Relaxed structures: Pmn21 Cu2ZnSiS4(010) on I-42m Cu2CdSiTe4(103)

3 cells of Cu2ZnSiS4(010) on 2 of Cu2CdSiTe4(103), with [001] along [010]; the film is strained by +0.3% and −0.1% in the plane and +0.0% along its normal. The learned potential PET-MAD placed the film on the substrate, for up to three pairs of terminations. DFT then relaxed up to 6 Å on each side of the interface, with the rest of the substrate held and the rest of the film rigid, and the same atoms of each slab alone.

The interface (14 Cd, 64 Cu, 72 S, 32 Si, 56 Te and 18 Zn atoms), relaxed in r2SCAN+rVV10:
256
Lattice="6.1193 0 0 0 21.8166 0 0 0 56" pbc="T T F"
Te 1.325 1.288 7.127
Te 4.385 12.197 7.127
Te 4.573 8.078 7.924
Te 1.513 18.986 7.924
Si 3.523 10.256 8.248
Si 0.463 21.164 8.248
Te 4.889 4.119 8.755
Te 1.829 15.027 8.755
Cu 3.477 6.166 9.139
Cu 0.418 17.074 9.139
Cd 3.125 1.987 9.218
Cd 0.066 12.896 9.218
Te 1.569 10.469 9.759
Te 4.629 21.378 9.759
Cu 5.97 8.532 10.038
Cu 2.91 19.441 10.038
Te 1.353 6.479 10.403
Te 4.412 17.387 10.403
Si 0.002 4.386 10.925
Si 3.062 15.294 10.925
Te 1.43 2.363 11.492
Te 4.489 13.271 11.492
Cu 6.108 0.261 11.747
Cu 3.049 11.169 11.747
Te 4.689 9.24 12.153
Te 1.629 20.148 12.153
Cd 3.06 6.979 12.585
Cd 0 17.888 12.585
Te 4.714 4.727 13.03
Te 1.655 15.636 13.03
Cu 3.06 2.812 13.412
Cu 0 13.721 13.412
Te 4.465 0.688 13.658
Te 1.405 11.596 13.658
Si 0 9.554 14.238
Si 3.06 20.462 14.238
Te 1.405 7.512 14.818
Te 4.465 18.42 14.818
Cu 0 5.387 15.065
Cu 3.06 16.295 15.065
Te 1.655 3.472 15.447
Te 4.714 14.38 15.447
Cd 0 1.22 15.891
Cd 3.06 12.128 15.891
Te 4.714 9.876 16.336
Te 1.655 20.785 16.336
Cu 3.06 7.962 16.718
Cu 0 18.87 16.718
Te 4.465 5.837 16.965
Te 1.405 16.745 16.965
Si 3.06 3.795 17.545
Si 0 14.703 17.545
Te 4.465 1.753 18.124
Te 1.405 12.661 18.124
Cu 0 10.536 18.371
Cu 3.06 21.445 18.371
Te 1.655 8.621 18.753
Te 4.714 19.53 18.753
Cd 0 6.369 19.198
Cd 3.06 17.278 19.198
Te 1.655 4.117 19.643
Te 4.714 15.026 19.643
Cu 0 2.202 20.024
Cu 3.06 13.111 20.024
Te 1.405 0.077 20.271
Te 4.465 10.986 20.271
Si 3.06 8.944 20.851
Si 0 19.852 20.851
Te 4.465 6.902 21.431
Te 1.405 17.81 21.431
Cu 3.06 4.777 21.677
Cu 0 15.685 21.677
Te 4.714 2.862 22.059
Te 1.655 13.77 22.059
Cd 3.06 0.61 22.504
Cd 0 11.518 22.504
Te 1.655 9.266 22.949
Te 4.714 20.175 22.949
Cu 0 7.351 23.331
Cu 3.06 18.26 23.331
Te 1.405 5.227 23.578
Te 4.465 16.135 23.578
Si 0 3.185 24.157
Si 3.06 14.093 24.157
Te 1.438 1.16 24.679
Te 4.46 12.067 24.792
Cu 0.1 20.817 24.899
Cu 2.961 9.988 25.086
Te 1.714 18.875 25.339
Te 4.63 8.025 25.363
Cd 0.022 16.645 25.821
Cd 3.003 5.759 25.861
Te 4.677 3.466 26.224
Te 1.604 14.376 26.274
Cu 2.953 1.577 26.667
Te 4.554 21.356 26.73
Cu 5.868 12.587 26.919
Te 1.224 10.42 26.993
Si 3.292 19.226 27.303
Si 5.994 8.301 27.491
Cu 0.492 3.776 27.778
Cu 3.457 14.957 27.853
Te 1.248 6.218 28.064
Cd 0.731 0.293 28.177
Te 4.614 17.184 28.17
Te 2.224 2.444 28.925
Te 4.614 13.175 29.124
Cd 2.743 11.136 29.259
Te 2.002 19.878 29.279
Te 4.515 8.742 29.607
Cu 0.187 18.172 29.751
Cu 2.563 7.187 30.035
Cu 4.802 7.08 31.612
S 1.131 10.725 31.568
Cu 5.004 14.023 31.635
S 1.138 14.146 31.601
S 1.002 6.97 31.743
S 0.905 3.522 31.804
Cu 5.021 10.49 31.788
S 0.857 17.886 31.918
S 0.843 21.463 31.878
Cu 4.81 17.801 32.21
Cu 4.905 3.438 32.347
Cu 4.84 21.477 32.385
S 3.811 5.31 32.661
S 3.933 12.317 32.698
Si 1.779 12.455 32.702
S 3.711 19.638 32.744
Si 1.648 5.222 32.822
Zn 1.573 1.609 32.947
Zn 1.711 8.879 32.919
S 4.059 15.84 32.902
Zn 1.713 15.911 32.949
Si 1.549 19.709 32.867
S 3.926 1.57 33.012
S 4.052 8.811 33.037
S 1.025 12.403 34.72
Zn 4.762 5.199 34.815
Zn 4.809 12.402 34.825
S 0.984 5.24 34.855
Si 4.762 15.988 34.938
S 0.929 19.673 34.907
Zn 4.705 19.677 34.879
Si 4.701 1.546 35.025
S 0.795 8.838 35.047
Si 4.77 8.817 35.026
S 0.723 1.549 35.105
S 0.783 16.005 35.065
S 3.992 3.301 36.033
Cu 1.727 3.401 35.98
Cu 1.779 7.028 36.013
S 4.037 7.073 36.046
Cu 1.781 10.666 36.001
Cu 1.771 14.159 35.989
S 4.037 14.281 36.021
S 4.013 17.723 36.001
Cu 1.753 17.846 35.99
Cu 1.716 21.514 35.983
S 3.977 21.613 36.045
S 4.039 10.546 36.058
S 0.956 3.428 38.144
S 0.956 6.885 38.146
S 0.956 10.701 38.144
S 0.956 14.157 38.146
S 0.956 17.973 38.144
S 0.956 21.429 38.146
Cu 4.809 3.318 38.188
Cu 4.812 6.994 38.187
Cu 4.809 10.59 38.188
Cu 4.812 14.267 38.187
Cu 4.809 17.863 38.188
Cu 4.812 21.539 38.187
S 3.829 5.157 39.127
S 3.829 12.429 39.127
S 3.829 19.701 39.127
Si 1.687 5.156 39.191
Si 1.687 12.429 39.191
Si 1.687 19.701 39.191
Zn 1.696 1.521 39.313
Zn 1.696 8.793 39.313
Zn 1.696 16.065 39.313
S 4.033 1.52 39.36
S 4.033 8.792 39.36
S 4.033 16.064 39.36
S 0.973 5.156 41.204
S 0.973 12.428 41.204
S 0.973 19.7 41.204
Zn 4.755 5.156 41.251
Zn 4.755 12.428 41.251
Zn 4.755 19.7 41.251
S 0.768 1.52 41.437
Si 4.746 1.52 41.373
S 0.768 8.793 41.437
Si 4.746 8.792 41.373
S 0.768 16.065 41.437
Si 4.746 16.064 41.373
S 4.015 3.247 42.419
Cu 1.752 3.357 42.376
Cu 1.75 6.955 42.377
S 4.015 7.065 42.419
S 4.015 10.52 42.419
Cu 1.752 10.629 42.376
Cu 1.75 14.228 42.377
S 4.015 14.337 42.419
S 4.015 17.792 42.419
Cu 1.752 17.901 42.376
Cu 1.75 21.5 42.377
S 4.015 21.609 42.419
S 0.948 3.418 44.516
S 0.948 6.899 44.518
S 0.948 10.69 44.516
S 0.948 14.172 44.518
S 0.948 17.963 44.516
S 0.948 21.444 44.518
Cu 4.8 3.309 44.577
Cu 4.801 7.01 44.579
Cu 4.8 10.581 44.577
Cu 4.801 14.282 44.579
Cu 4.8 17.853 44.577
Cu 4.801 21.554 44.579
Si 1.683 5.158 45.536
S 3.824 5.158 45.492
Si 1.683 12.43 45.536
S 3.824 12.43 45.492
Si 1.683 19.703 45.536
S 3.824 19.702 45.492
Zn 1.689 1.522 45.719
Zn 1.689 8.794 45.719
Zn 1.689 16.066 45.719
S 4.032 1.524 45.761
S 4.032 8.796 45.761
S 4.032 16.068 45.761
S 0.925 5.156 47.535
S 0.925 12.428 47.535
S 0.925 19.7 47.535
Zn 4.661 5.162 47.669
Zn 4.661 12.434 47.669
Zn 4.661 19.706 47.669
Si 4.715 1.523 47.809
Si 4.715 8.795 47.809
Si 4.715 16.067 47.809
S 0.758 1.52 47.877
S 0.758 8.792 47.877
S 0.758 16.064 47.877
Cu 1.996 3.333 48.205
Cu 1.996 6.976 48.202
Cu 1.996 10.605 48.205
Cu 1.996 14.248 48.202
Cu 1.996 17.878 48.205
Cu 1.996 21.52 48.202
S 4.073 3.247 48.89
S 4.071 7.073 48.892
S 4.073 10.52 48.89
S 4.071 14.345 48.892
S 4.073 17.792 48.89
S 4.071 21.617 48.892

The strained slab of Pmn21 Cu2ZnSiS4(010) alone (36 Cu, 72 S, 18 Si and 18 Zn atoms), relaxed in r2SCAN+rVV10:
144
Lattice="6.1193 0 0 0 21.8166 0 0 0 30.24" pbc="T T F"
S 1.006 3.426 6.515
S 1.006 6.889 6.515
S 1.006 10.698 6.515
S 1.006 14.161 6.515
S 1.006 17.971 6.515
S 1.006 21.433 6.515
Cu 5.033 3.347 7.167
Cu 5.032 6.966 7.167
Cu 5.033 10.619 7.167
Cu 5.032 14.238 7.167
Cu 5.033 17.891 7.167
Cu 5.032 21.511 7.167
S 3.812 5.157 7.53
S 3.812 12.429 7.53
S 3.812 19.701 7.53
Si 1.642 5.157 7.593
Si 1.642 12.43 7.593
Si 1.642 19.702 7.593
Zn 1.61 1.522 7.733
Zn 1.61 8.794 7.733
Zn 1.61 16.066 7.733
S 3.985 1.521 7.855
S 3.985 8.793 7.855
S 3.985 16.065 7.855
S 0.978 5.156 9.641
S 0.978 12.428 9.641
S 0.978 19.701 9.641
Zn 4.758 5.157 9.68
Zn 4.758 12.429 9.68
Zn 4.758 19.701 9.68
S 0.763 1.52 9.901
Si 4.74 1.52 9.864
S 0.763 8.792 9.901
Si 4.74 8.793 9.864
S 0.763 16.064 9.901
Si 4.74 16.065 9.864
Cu 1.744 3.363 10.824
Cu 1.743 6.948 10.826
Cu 1.744 10.635 10.824
Cu 1.743 14.22 10.826
Cu 1.744 17.907 10.824
Cu 1.743 21.493 10.826
S 4.006 3.263 10.882
S 4.006 7.05 10.882
S 4.006 10.535 10.882
S 4.006 14.322 10.882
S 4.006 17.807 10.882
S 4.006 21.595 10.882
Cu 4.806 3.315 13.025
S 0.953 3.425 12.981
S 0.953 6.882 12.983
Cu 4.809 6.991 13.025
Cu 4.806 10.587 13.025
S 0.953 10.698 12.981
S 0.953 14.154 12.983
Cu 4.809 14.264 13.025
Cu 4.806 17.86 13.025
S 0.953 17.97 12.981
S 0.953 21.427 12.983
Cu 4.809 21.536 13.025
Si 1.683 5.154 14.028
S 3.825 5.154 13.964
Si 1.683 12.426 14.028
S 3.825 12.426 13.964
Si 1.683 19.698 14.028
S 3.825 19.698 13.964
Zn 1.693 1.518 14.15
S 4.029 1.517 14.197
Zn 1.693 8.79 14.15
S 4.029 8.789 14.197
Zn 1.693 16.062 14.15
S 4.029 16.061 14.197
S 0.97 5.153 16.041
S 0.97 12.425 16.041
S 0.97 19.697 16.041
Zn 4.752 5.153 16.089
Zn 4.752 12.425 16.089
Zn 4.752 19.697 16.089
Si 4.742 1.517 16.21
Si 4.742 8.789 16.21
Si 4.742 16.061 16.21
S 0.765 1.517 16.274
S 0.765 8.79 16.274
S 0.765 16.062 16.274
Cu 1.748 3.354 17.213
Cu 1.747 6.953 17.214
Cu 1.748 10.626 17.213
Cu 1.747 14.225 17.214
Cu 1.748 17.898 17.213
Cu 1.747 21.497 17.214
S 4.011 3.244 17.257
S 4.012 7.062 17.256
S 4.011 10.517 17.257
S 4.012 14.334 17.256
S 4.011 17.789 17.257
S 4.012 21.606 17.256
Cu 4.797 3.306 19.414
S 0.945 3.415 19.354
S 0.944 6.897 19.355
Cu 4.797 7.007 19.416
Cu 4.797 10.578 19.414
S 0.945 10.688 19.354
S 0.944 14.169 19.355
Cu 4.797 14.279 19.416
Cu 4.797 17.85 19.414
S 0.945 17.96 19.354
S 0.944 21.441 19.355
Cu 4.797 21.551 19.416
S 3.82 5.155 20.329
S 3.82 12.427 20.329
S 3.82 19.699 20.329
Si 1.68 5.155 20.373
Si 1.68 12.427 20.373
Si 1.68 19.7 20.373
Zn 1.685 1.519 20.556
S 4.028 1.521 20.598
Zn 1.685 8.791 20.556
S 4.028 8.793 20.598
Zn 1.685 16.063 20.556
S 4.028 16.065 20.598
S 0.921 5.153 22.372
S 0.921 12.425 22.372
S 0.921 19.698 22.372
Zn 4.658 5.159 22.506
Zn 4.658 12.431 22.506
Zn 4.658 19.703 22.506
Si 4.712 1.52 22.646
Si 4.712 8.792 22.646
Si 4.712 16.064 22.646
S 0.754 1.517 22.714
S 0.754 8.789 22.714
S 0.754 16.061 22.714
Cu 1.993 3.33 23.042
Cu 1.993 6.973 23.039
Cu 1.993 10.603 23.042
Cu 1.993 14.245 23.039
Cu 1.993 17.875 23.042
Cu 1.993 21.518 23.039
S 4.069 3.244 23.727
S 4.067 7.07 23.729
S 4.069 10.517 23.727
S 4.067 14.342 23.729
S 4.069 17.789 23.727
S 4.067 21.614 23.729

The interface (14 Cd, 64 Cu, 72 S, 32 Si, 56 Te and 18 Zn atoms), relaxed in r2SCAN+rVV10:
256
Lattice="6.1193 0 0 0 21.8166 0 0 0 56" pbc="T T F"
Te 1.864 9.745 7.303
Te 4.923 20.653 7.303
Te 2.077 5.225 7.713
Te 5.136 16.134 7.713
Cu 3.164 0.31 8.097
Cu 0.104 11.218 8.097
Cd 0.611 7.434 8.432
Cd 3.671 18.342 8.432
Te 1.204 1.507 8.878
Te 4.264 12.416 8.878
Cu 0.483 4.099 9.176
Cu 3.542 15.007 9.176
Si 3.13 10.191 9.431
Si 0.07 21.099 9.431
Cu 2.776 5.985 10.048
Te 4.435 8.062 9.994
Cu 5.836 16.893 10.048
Te 1.375 18.97 9.994
Te 4.625 4.168 10.684
Te 1.565 15.076 10.684
Cd 3.063 1.815 11.03
Cd 0.003 12.723 11.03
Te 1.655 10.467 11.511
Te 4.715 21.375 11.511
Cu 6.099 8.546 11.876
Cu 3.039 19.455 11.876
Te 1.409 6.438 12.176
Te 4.469 17.346 12.176
Si 0 4.405 12.726
Si 3.06 15.313 12.726
Te 1.405 2.363 13.306
Te 4.465 13.271 13.306
Cu 0 0.238 13.553
Cu 3.06 11.146 13.553
Te 4.714 9.231 13.935
Te 1.655 20.14 13.935
Cd 3.06 6.979 14.379
Cd 0 17.888 14.379
Te 4.714 4.727 14.824
Te 1.655 15.636 14.824
Cu 3.06 2.812 15.206
Cu 0 13.721 15.206
Te 4.465 0.688 15.453
Te 1.405 11.596 15.453
Si 0 9.554 16.032
Si 3.06 20.462 16.032
Te 1.405 7.512 16.612
Te 4.465 18.42 16.612
Cu 0 5.387 16.859
Cu 3.06 16.295 16.859
Te 1.655 3.472 17.241
Te 4.714 14.38 17.241
Cd 0 1.22 17.686
Cd 3.06 12.128 17.686
Te 4.714 9.876 18.131
Te 1.655 20.785 18.131
Cu 3.06 7.962 18.512
Cu 0 18.87 18.512
Te 4.465 5.837 18.759
Te 1.405 16.745 18.759
Si 3.06 3.795 19.339
Si 0 14.703 19.339
Te 4.465 1.753 19.919
Te 1.405 12.661 19.919
Cu 0 10.536 20.166
Cu 3.06 21.445 20.166
Te 1.655 8.621 20.547
Te 4.714 19.53 20.547
Cd 0 6.369 20.992
Cd 3.06 17.278 20.992
Te 1.655 4.117 21.437
Te 4.714 15.026 21.437
Cu 0 2.202 21.819
Cu 3.06 13.111 21.819
Te 1.405 0.077 22.066
Te 4.465 10.986 22.066
Si 3.06 8.944 22.645
Si 0 19.852 22.645
Te 4.465 6.902 23.225
Te 1.405 17.81 23.225
Cu 3.06 4.777 23.472
Cu 0 15.685 23.472
Te 4.714 2.862 23.854
Te 1.655 13.77 23.854
Cd 3.034 0.642 24.317
Cd 0.005 11.52 24.304
Te 4.653 20.18 24.714
Te 1.676 9.274 24.758
Cu 0.012 7.358 25.127
Cu 3 18.269 25.145
Te 4.438 16.161 25.332
Te 1.424 5.236 25.36
Si 0.024 3.183 25.954
Si 3.018 14.149 25.968
Te 1.384 1.108 26.541
Te 4.411 12.07 26.483
Cu 3.038 9.931 26.825
Cu 5.979 20.87 26.767
Te 1.515 18.977 27.103
Te 4.856 8.159 27.208
Cd 3.412 5.716 27.334
Cd 6.108 16.698 27.614
Cu 0.339 12.33 27.837
Cu 3.485 1.422 27.868
Te 4.906 3.493 28.111
Te 1.663 14.451 28.08
Te 4.5 21.158 28.8
Te 1.675 10.512 28.885
Si 0.372 8.395 29.177
Te 3.877 16.963 29.246
Si 2.889 19.27 29.272
Te 1.823 6.425 29.57
Cu 2.006 19.205 31.403
S 5.723 4.495 31.539
S 5.758 8.364 31.457
S 5.67 11.882 31.453
S 5.799 1.099 31.561
Cu 1.929 8.106 31.632
S 5.897 15.6 31.629
S 5.873 19.048 31.555
Cu 1.772 4.703 31.934
Cu 1.731 11.817 31.895
Cu 1.797 0.989 32.144
Cu 1.915 15.624 32.148
S 2.926 2.851 32.497
S 2.889 9.993 32.483
Si 5.036 10.174 32.513
Si 5.092 2.787 32.64
Si 5.199 17.353 32.648
S 3.03 17.456 32.642
Zn 5.159 20.969 32.682
Zn 5.126 6.326 32.758
S 2.745 13.652 32.772
Zn 5.103 13.743 32.765
S 2.789 20.933 32.786
S 2.797 6.451 32.934
S 5.771 10.045 34.527
Zn 1.99 2.792 34.644
Zn 1.998 10.054 34.639
S 5.771 2.819 34.677
S 5.838 17.339 34.696
Zn 2.052 17.359 34.732
Si 2.025 13.682 34.806
Si 2.042 20.97 34.799
Si 2.038 6.439 34.907
S 6.008 6.474 34.888
S 6.003 13.664 34.898
S 6.018 20.979 34.856
S 2.757 0.901 35.842
Cu 5.024 0.983 35.809
Cu 5.017 4.637 35.82
Cu 5.01 8.31 35.821
Cu 5.019 11.807 35.805
S 2.748 11.938 35.839
Cu 5.037 15.52 35.807
Cu 5.042 19.157 35.812
S 2.752 4.679 35.887
S 2.749 8.203 35.892
S 2.774 15.4 35.856
S 2.783 19.269 35.886
Cu 1.963 0.956 38.013
S 5.816 1.066 37.97
S 5.816 4.522 37.971
Cu 1.96 4.632 38.013
Cu 1.963 8.228 38.013
S 5.816 8.338 37.97
S 5.816 11.795 37.971
Cu 1.96 11.904 38.013
Cu 1.963 15.5 38.013
S 5.816 15.61 37.97
S 5.816 19.067 37.971
Cu 1.96 19.176 38.013
S 2.943 2.794 38.952
Si 5.085 2.794 39.017
S 2.943 10.066 38.952
Si 5.085 10.066 39.017
S 2.943 17.338 38.952
Si 5.085 17.338 39.017
Zn 5.075 6.431 39.139
Zn 5.075 13.703 39.139
Zn 5.075 20.975 39.139
S 2.739 6.429 39.186
S 2.739 13.702 39.186
S 2.739 20.974 39.186
S 5.799 2.793 41.029
S 5.799 10.066 41.029
S 5.799 17.338 41.029
Zn 2.017 2.793 41.077
Zn 2.017 10.066 41.077
Zn 2.017 17.338 41.077
Si 2.026 6.43 41.198
Si 2.026 13.702 41.198
Si 2.026 20.974 41.198
S 6.004 6.43 41.262
S 6.004 13.702 41.262
S 6.004 20.974 41.262
S 2.757 0.885 42.245
Cu 5.021 0.994 42.201
Cu 5.022 4.593 42.202
S 2.757 4.702 42.245
S 2.757 8.157 42.245
Cu 5.021 8.267 42.201
Cu 5.022 11.865 42.202
S 2.757 11.974 42.245
S 2.757 15.429 42.245
Cu 5.021 15.539 42.201
Cu 5.022 19.137 42.202
S 2.757 19.247 42.245
S 5.824 1.056 44.342
S 5.824 4.537 44.344
S 5.824 8.328 44.342
S 5.824 11.809 44.344
S 5.824 15.6 44.342
S 5.824 19.081 44.344
Cu 1.972 0.946 44.403
Cu 1.971 4.647 44.405
Cu 1.972 8.218 44.403
Cu 1.971 11.919 44.405
Cu 1.972 15.491 44.403
Cu 1.971 19.191 44.405
S 2.948 2.795 45.317
S 2.948 10.067 45.317
S 2.948 17.34 45.317
Si 5.089 2.796 45.361
Si 5.089 10.068 45.361
Si 5.089 17.34 45.361
Zn 5.083 6.432 45.544
Zn 5.083 13.704 45.544
Zn 5.083 20.976 45.544
S 2.74 6.433 45.586
S 2.74 13.706 45.586
S 2.74 20.978 45.586
S 5.847 2.793 47.361
S 5.847 10.066 47.361
S 5.847 17.338 47.361
Zn 2.111 2.799 47.494
Zn 2.111 10.072 47.494
Zn 2.111 17.344 47.494
Si 2.057 6.433 47.635
Si 2.057 13.705 47.635
Si 2.057 20.977 47.635
S 6.014 6.43 47.702
S 6.014 13.702 47.702
S 6.014 20.974 47.702
Cu 4.776 0.971 48.03
Cu 4.776 4.614 48.028
Cu 4.776 8.243 48.03
Cu 4.776 11.886 48.028
Cu 4.776 15.515 48.03
Cu 4.776 19.158 48.028
S 2.699 0.885 48.716
S 2.701 4.71 48.718
S 2.699 8.157 48.716
S 2.701 11.982 48.718
S 2.699 15.429 48.716
S 2.701 19.255 48.718
